Relaxed structures from a DFT study of these cases:
- Sn on Zn's site with added H near the interface of amorphous Al2O3 on amorphous InGaZn4O7
- Sn on Zn's site near the interface of amorphous Al2O3 on amorphous InGaZn4O7

They can include metastable forms and reference structures, such as a clean host or a free molecule. Learned potentials proposed many of the starting structures, and made any amorphous part.

A periodic cell (Al52Ga11HIn11O155SnZn43, charge +1), relaxed in HSE06:
274
Lattice="11 0 0 0 11 0 0 0 25.5228" pbc="T T T"
Al 3.608 1.301 0.006
Zn 0.547 1.319 0.091
O 5.504 3.828 0.14
Zn 3.571 4.309 0.075
Zn 2.372 6.803 0.116
O 8.544 7.733 0.178
Al 10.664 4.584 0.31
Zn 5.063 8.618 0.336
Ga 6.645 0.469 0.446
Zn 10.515 7.899 0.481
O 6.965 9.697 0.548
In 7.559 5.821 0.646
O 3.163 8.746 0.722
Zn 8.635 2.267 1.351
O 2.951 5.577 1.405
O 5.973 7.175 1.395
O 3.977 1.782 1.671
O 10.453 1.544 1.758
O 6.885 1.329 2.05
O 7.781 3.947 2.009
O 10.816 4.443 2.106
In 7.672 8.434 2.103
In 5.744 3.141 2.211
O 0.715 7.589 2.194
Zn 4.424 6.488 2.333
Zn 1.299 5.727 2.524
Zn 2.293 8.776 2.524
O 8.589 6.579 2.601
Zn 10.715 10.87 2.676
O 9.458 9.431 2.781
Ga 3.075 0.883 3.011
O 1.696 10.606 2.982
Zn 0.361 2.735 3.103
O 4.846 4.799 3.206
In 8.998 4.741 3.559
Zn 10.295 7.682 3.562
O 3.726 7.852 3.577
O 6.87 9.57 3.637
Zn 6.331 0.603 3.776
O 2.185 2.357 3.761
O 4.41 10.938 3.859
O 5.537 2.479 4.326
O 1.948 5.326 4.37
Zn 5.16 8.961 4.38
Ga 8.659 9.997 4.477
In 3.461 3.778 4.562
O 10.342 0.08 4.719
O 10.221 3.236 4.687
Zn 5.751 5.618 4.695
O 10.05 6.091 4.961
Zn 2.579 7.148 5.022
O 0.992 8.358 5.006
Zn 1.115 10.312 4.974
O 7.785 0.476 5.184
O 7.575 4.924 5.174
O 9.004 8.354 5.244
O 6.315 7.301 5.373
Zn 4.354 0.463 5.71
In 0.427 4.706 5.724
Ga 8.092 6.749 5.731
Zn 9.553 1.582 5.811
O 4.667 4.563 6.019
O 2.419 0.234 6.139
In 6.435 3.219 6.154
O 4.67 9.524 6.305
In 10.665 7.79 6.513
O 1.828 3.519 6.709
O 3.355 7.171 6.777
Zn 7.136 0.408 7.016
O 5.385 1.432 6.983
Zn 5.282 7.764 6.956
Zn 1.534 1.608 7.073
O 8.087 2.204 7.191
O 0.534 6.068 7.429
Sn 2.908 9.477 7.434
O 8.644 6.847 7.522
O 10.705 1.453 7.605
O 10.309 9.249 7.818
Zn 4.674 5.165 7.905
O 6.303 4.132 8.101
O 7.121 9.893 8.194
Zn 2.26 6.682 8.267
H 6.188 9.682 8.315
O 5.627 6.796 8.544
Zn 4.356 1.243 8.609
Ga 2.012 3.783 8.555
Zn 9.802 2.797 8.672
Zn 7.381 5.751 8.722
Zn 10.911 10.819 8.734
O 2.62 2.069 8.911
Zn 7.084 2.621 8.95
Zn 10.293 5.66 8.974
In 8.7 8.599 8.987
O 4.086 10.317 9.02
O 3.154 5.07 9.133
O 8.792 4.461 9.308
O 0.44 3.943 9.477
O 2.371 7.695 9.861
O 5.736 1.564 9.986
O 9.444 10.298 9.999
O 8.617 2.121 10.195
O 10.467 7.131 10.223
O 1.224 10.97 10.248
O 7.649 7.304 10.262
Zn 5.652 7.394 10.394
In 2.825 9.575 10.701
Zn 5.473 10.58 10.68
In 2.194 1.705 11.009
Ga 8.524 0.502 11.06
Ga 1.073 7.274 11.077
Ga 8.464 3.768 11.168
Zn 3.499 5.186 11.212
O 4.734 8.847 11.308
O 6.641 4 11.354
Zn 0.458 4.396 11.449
Ga 5.416 2.619 11.452
O 3.694 3.245 11.518
Zn 10.774 10.072 11.507
O 7.087 10.607 11.636
Zn 8.976 7.046 11.679
O 3.642 0.324 11.765
O 9.649 5.019 11.838
O 4.998 6.202 11.91
O 1.19 8.841 12.031
O 1.72 5.802 12.07
O 0.755 2.644 12.192
O 9.782 0.48 12.392
O 9.42 8.675 12.688
Zn 6.472 5.359 12.822
O 8.46 2.729 12.93
Zn 4.737 7.842 13.027
Zn 7.788 9.598 13.128
O 5.636 1.722 13.164
Ga 10.193 2.073 13.243
Al 4.167 0.564 13.432
O 8.004 6.296 13.609
Zn 0.03 8.606 13.732
Zn 9.684 5.38 13.803
O 3.005 7.569 13.905
Zn 4.309 3.277 14.118
Al 2.022 6.1 14.072
O 6.333 8.348 14.137
O 3.174 1.673 14.226
Ga 7.125 2.486 14.162
Zn 1.588 2.731 14.176
O 2.731 4.456 14.256
O 0.244 6.705 14.265
O 4.233 10.023 14.348
O 10.532 3.806 14.392
O 6.182 4.121 14.363
O 0.191 1.363 14.561
O 7.197 10.659 14.667
O 1.245 9.692 14.83
Al 7.559 7.339 15
Al 2.855 8.967 14.961
Al 5.78 9.782 15.295
Al 0.366 0.036 15.602
O 7.803 1.914 15.789
O 9.031 7.849 15.857
Al 8.128 0.206 16.015
O 4.34 5.697 16.031
O 1.835 6.025 16.018
O 9.713 10.444 15.975
Al 10.758 3.787 16.118
Al 5.893 4.802 16.084
Al 0.203 6.723 16.092
O 4.579 3.241 16.167
Al 2.962 4.443 16.177
O 6.805 6.392 16.247
O 1.493 3.275 16.283
O 5.312 0.172 16.583
O 10.105 5.438 16.601
O 3.175 8.449 16.599
O 6.35 8.909 16.727
O 7.391 4.174 16.986
Al 9.725 8.983 16.978
O 0.912 0.53 17.116
Al 4.833 1.79 17.141
O 0.332 8.219 17.067
O 9.846 2.892 17.254
Al 3.494 6.498 17.42
Al 7.958 2.56 17.549
Al 1.607 2.009 17.554
Al 8.545 5.381 17.551
O 7.726 0.022 17.745
Al 6.406 7.471 17.816
Al 1.919 8.673 17.841
O 3.276 1.547 17.96
O 3.072 4.729 17.954
Al 6.072 10.256 18.002
O 6.162 2.356 18.22
O 5.002 6.577 18.451
O 7.763 6.601 18.578
O 2.392 7.2 18.62
O 9.469 9.435 18.674
O 1.083 2.946 18.944
O 2.221 10.036 18.866
O 8.786 1.906 19.095
Al 10.191 3.081 19.111
O 9.151 4.576 19.101
O 5.976 8.829 19.097
Al 8.931 0.144 19.247
O 5.079 0.15 19.336
Al 3.317 0.353 19.271
Al 2.498 4.183 19.5
Al 5.723 3.098 19.736
O 3.925 3.095 20.123
O 6.428 4.693 20.058
O 1.116 5.29 20.061
Al 5.166 5.928 20.083
Al 9.987 8.502 20.063
Al 8.16 5.624 20.151
O 0.712 8.413 20.15
O 10.659 0.251 20.266
Al 1.996 6.953 20.324
Al 1.162 10.147 20.426
O 9.325 6.988 20.461
O 3.549 5.564 20.639
Al 5.02 8.634 20.568
O 7.742 10.807 20.555
O 2.421 0.428 20.803
Al 6.096 0.341 20.876
O 10.515 3.029 20.953
O 3.291 8.316 20.964
O 5.894 2.067 21.161
O 5.822 7.149 21.198
Al 0.546 4.37 21.42
O 9.492 9.177 21.64
O 5.266 9.981 21.649
Al 10.732 1.423 21.668
Al 4.25 2.614 21.854
O 8.338 5.549 22.013
O 2.151 3.77 22.059
O 1.803 6.614 22.125
Al 8.995 7.297 22.175
Al 8.392 10.479 22.22
O 0.918 10.073 22.368
O 9.22 1.118 22.514
Al 3.257 5.327 22.504
Al 2.326 0.31 22.589
Al 2.947 8.062 22.717
O 3.935 1.141 22.785
O 4.683 4.068 22.822
O 6.816 0.315 22.965
O 1.044 1.608 22.951
O 10.755 4.831 22.951
O 7.607 7.911 23.01
Al 5.944 7.206 23.08
O 4.173 6.822 23.171
Al 8.927 4.588 23.324
O 10.39 7.49 23.266
O 7.536 3.38 23.381
Al 10.589 9.298 23.378
Al 5.044 10.537 23.368
Al 7.873 1.659 23.506
O 3.235 9.826 23.468
Al 0.751 6.359 23.62
Al 1.628 3.263 23.767
O 8.937 9.934 23.888
Al 6.022 4.203 23.986
O 2.278 5.099 24.106
O 5.728 8.851 24.064
O 6.497 5.865 24.216
O 1.874 7.875 24.157
Al 7.691 8.858 24.547
O 2.971 2.703 24.777
Al 2.086 9.534 24.982
O 5.037 0.376 25.055
O 0.366 3.17 25.071
O 9.056 4.747 25.102
O 0.268 9.526 25.092
O 8.005 1.454 25.223
O 0.342 6.151 25.42
O 2.166 0.278 25.483
